Relaxed structures from a DFT study of these cases:
- an O vacancy near the interface of amorphous Al2O3 on amorphous InGaZn4O7
- an O vacancy with added F near the interface of amorphous Al2O3 on amorphous InGaZn4O7

They can include metastable forms and reference structures, such as a clean host or a free molecule. Learned potentials proposed many of the starting structures, and made any amorphous part.

A periodic cell (Al52Ga11In11O155Zn44), relaxed in r2SCAN:
273
Lattice="11 0 0 0 11 0 0 0 25.5228" pbc="T T T"
Al 3.615 1.346 0.017
Zn 3.549 4.418 0.058
Zn 0.553 1.337 0.229
O 5.562 3.981 0.157
Al 10.634 4.593 0.348
O 8.509 7.629 0.277
Zn 2.208 6.97 0.379
Zn 5.045 8.609 0.363
Ga 6.644 0.478 0.523
In 7.336 5.694 0.533
Zn 10.498 7.909 0.478
O 6.99 9.699 0.573
O 3.174 8.828 0.78
Zn 8.601 2.322 1.409
O 2.937 5.604 1.447
O 5.962 7.148 1.414
O 3.963 1.862 1.676
O 10.407 1.594 1.835
O 7.755 4.067 2.026
O 6.874 1.393 2.109
O 0.801 7.601 2.128
In 7.693 8.439 2.138
O 10.76 4.527 2.158
In 5.678 3.195 2.288
Zn 4.398 6.521 2.419
Zn 1.318 5.721 2.634
Zn 2.318 8.909 2.635
Zn 10.758 10.916 2.815
O 9.511 9.44 2.87
O 1.68 10.713 2.855
Ga 3.043 0.952 3.032
Zn 0.342 2.759 3.172
O 4.798 4.85 3.3
O 8.492 6.838 3.264
In 9.005 4.748 3.627
Zn 10.464 7.792 3.619
O 3.731 7.922 3.621
O 6.906 9.65 3.611
O 2.165 2.434 3.78
O 4.374 10.997 3.843
Zn 6.282 0.652 3.863
O 5.511 2.525 4.367
Zn 5.234 8.961 4.415
O 1.952 5.447 4.469
Ga 8.628 10.069 4.537
O 10.234 3.307 4.718
In 3.41 3.816 4.712
O 10.29 0.163 4.793
Zn 5.689 5.691 4.818
O 0.874 8.357 4.922
O 10.032 6.192 5.13
Zn 2.561 7.31 5.112
O 7.535 4.965 5.16
Ga 8.106 6.931 5.234
O 7.685 0.479 5.333
O 6.289 7.378 5.413
Zn 0.869 10.252 5.48
O 8.924 8.599 5.615
Zn 4.271 0.474 5.736
In 0.415 4.767 5.812
Zn 9.468 1.593 5.917
O 4.652 4.639 6.118
O 2.423 0.188 6.226
In 6.488 3.232 6.172
O 5.149 9.763 6.19
O 1.907 3.545 6.668
In 10.63 7.821 6.693
O 3.295 7.75 6.842
Zn 6.686 10.845 6.912
O 5.396 1.477 7.007
Zn 1.593 1.634 7.105
O 8.239 2.467 7.15
Zn 5.406 8.149 7.189
O 0.69 6.104 7.483
O 0.694 9.466 7.45
Zn 2.804 9.574 7.465
O 10.752 1.492 7.599
O 8.972 7.044 7.868
Zn 4.764 5.14 8
O 6.346 4.09 8.176
Zn 2.405 6.802 8.25
Ga 2.037 3.868 8.533
O 5.695 6.799 8.499
O 6.823 9.709 8.455
Zn 4.291 1.196 8.576
Zn 9.768 2.895 8.552
Zn 7.435 5.716 8.737
Zn 0.065 10.848 8.658
Zn 7.056 2.404 8.804
O 2.628 2.146 8.91
O 3.88 10.318 8.912
Zn 10.307 5.783 8.998
O 3.199 5.136 9.145
In 8.388 8.572 9.192
O 8.85 4.506 9.328
O 0.463 3.995 9.442
O 9.568 10.184 9.755
O 5.74 1.43 9.921
O 2.427 7.755 9.871
O 8.618 2.079 10.079
Zn 5.759 10.264 10.084
O 1.217 10.99 10.249
O 7.578 7.112 10.444
O 10.531 7.135 10.363
Zn 5.592 7.298 10.38
In 2.905 9.643 10.695
Ga 8.612 0.424 10.866
In 2.172 1.728 10.988
Ga 8.458 3.717 11.092
Ga 1.175 7.29 11.11
Zn 3.524 5.122 11.228
O 4.827 8.866 11.236
O 6.636 3.921 11.339
Ga 5.452 2.485 11.391
Zn 0.455 4.431 11.39
Zn 10.844 10.013 11.433
O 7.216 10.422 11.385
O 3.753 3.206 11.556
Zn 9.03 6.975 11.747
O 3.531 0.35 11.811
O 9.643 4.941 11.85
O 4.986 6.169 11.93
O 1.772 5.778 12.076
O 1.266 8.856 12.074
O 9.846 0.462 12.212
O 0.772 2.694 12.191
O 9.438 8.678 12.672
Zn 6.508 5.323 12.758
O 8.47 2.649 12.878
Zn 4.766 7.864 12.967
Zn 7.773 9.595 13.031
O 5.666 1.638 13.129
Ga 10.211 2.03 13.158
Al 4.157 0.548 13.418
O 8.03 6.249 13.608
Zn 0.048 8.599 13.7
Zn 9.693 5.303 13.794
O 3.048 7.54 13.884
Zn 4.325 3.281 14.019
Al 2.041 6.08 14.03
Ga 7.133 2.441 14.11
O 6.363 8.33 14.102
Zn 1.608 2.685 14.155
O 2.739 4.432 14.245
O 0.252 6.678 14.234
O 3.229 1.667 14.309
O 6.197 4.09 14.323
O 4.25 9.992 14.323
O 10.521 3.737 14.398
O 0.222 1.275 14.45
O 7.225 10.644 14.611
O 1.262 9.639 14.849
Al 2.883 8.934 14.938
Al 7.589 7.32 14.968
Al 5.805 9.764 15.246
Al 0.38 0.006 15.566
O 7.803 1.899 15.766
O 9.054 7.827 15.852
Al 8.141 0.193 15.977
Al 5.902 4.779 16.044
O 4.359 5.701 16.008
O 1.851 6.03 16.005
O 9.724 10.428 15.961
O 4.596 3.254 16.145
Al 10.757 3.768 16.115
Al 2.985 4.427 16.145
Al 0.205 6.715 16.062
O 6.843 6.372 16.232
O 1.495 3.261 16.265
O 5.324 0.163 16.549
O 10.114 5.421 16.59
O 3.199 8.434 16.592
O 6.364 8.901 16.697
O 7.39 4.153 16.98
Al 9.738 8.971 16.973
O 0.907 0.524 17.084
Al 4.829 1.786 17.089
O 0.34 8.202 17.071
O 9.85 2.856 17.249
Al 3.489 6.501 17.386
Al 1.61 1.998 17.533
Al 7.95 2.534 17.529
Al 8.533 5.387 17.518
O 7.733 0.021 17.725
Al 6.411 7.462 17.79
Al 1.931 8.672 17.823
O 3.281 1.536 17.936
O 3.07 4.727 17.93
Al 6.073 10.25 17.968
O 6.152 2.328 18.203
O 5.004 6.572 18.428
O 7.765 6.601 18.572
O 2.403 7.204 18.62
O 9.473 9.434 18.675
O 1.083 2.935 18.934
O 2.215 10.039 18.86
O 8.77 1.904 19.107
Al 10.183 3.074 19.102
O 9.162 4.579 19.08
O 5.981 8.828 19.075
Al 8.927 0.141 19.244
O 5.074 0.126 19.329
Al 3.317 0.357 19.261
Al 2.491 4.183 19.474
Al 5.717 3.087 19.717
O 3.913 3.088 20.093
O 6.43 4.683 20.051
O 1.115 5.288 20.068
Al 8.172 5.619 20.137
Al 5.171 5.928 20.061
Al 9.989 8.508 20.073
O 0.714 8.411 20.169
O 10.668 0.246 20.278
Al 2.001 6.96 20.326
Al 1.177 10.142 20.436
O 9.323 6.994 20.465
O 3.551 5.573 20.627
Al 5.017 8.647 20.551
O 7.75 10.8 20.57
O 2.441 0.424 20.815
Al 6.094 0.332 20.855
O 10.504 3.023 20.951
O 3.291 8.335 20.974
O 5.872 2.052 21.148
O 5.838 7.16 21.171
Al 0.554 4.351 21.423
Al 10.728 1.423 21.681
O 9.505 9.176 21.665
O 5.291 9.973 21.664
Al 4.207 2.605 21.829
O 2.17 3.752 22.048
O 8.37 5.523 22.007
O 1.808 6.634 22.136
Al 9.018 7.275 22.19
Al 8.384 10.46 22.25
O 0.935 10.065 22.39
Al 3.258 5.331 22.494
Al 2.328 0.316 22.616
O 9.23 1.095 22.551
Al 2.951 8.064 22.744
O 3.941 1.142 22.803
O 4.673 4.06 22.781
O 6.826 0.302 23.009
O 1.047 1.626 22.951
O 10.779 4.792 22.974
Al 5.943 7.223 23.042
O 7.626 7.896 23.031
O 4.185 6.822 23.145
Al 8.947 4.554 23.32
O 10.414 7.474 23.288
O 7.533 3.352 23.371
Al 10.597 9.291 23.391
Al 5.06 10.548 23.391
O 3.255 9.823 23.488
Al 7.887 1.637 23.557
Al 0.804 6.35 23.665
Al 1.632 3.273 23.79
Al 6.006 4.181 23.92
O 8.938 9.899 23.931
O 2.261 5.096 24.09
O 6.488 5.846 24.099
O 5.742 8.838 24.095
O 1.915 7.857 24.224
Al 7.688 8.825 24.588
O 3.037 2.766 24.765
Al 2.1 9.561 25.005
O 5.047 0.395 25.092
O 0.399 3.179 25.146
O 9.028 4.725 25.105
O 0.275 9.517 25.109
O 8.005 1.469 25.281
O 2.16 0.334 25.416
O 0.312 6.15 25.437
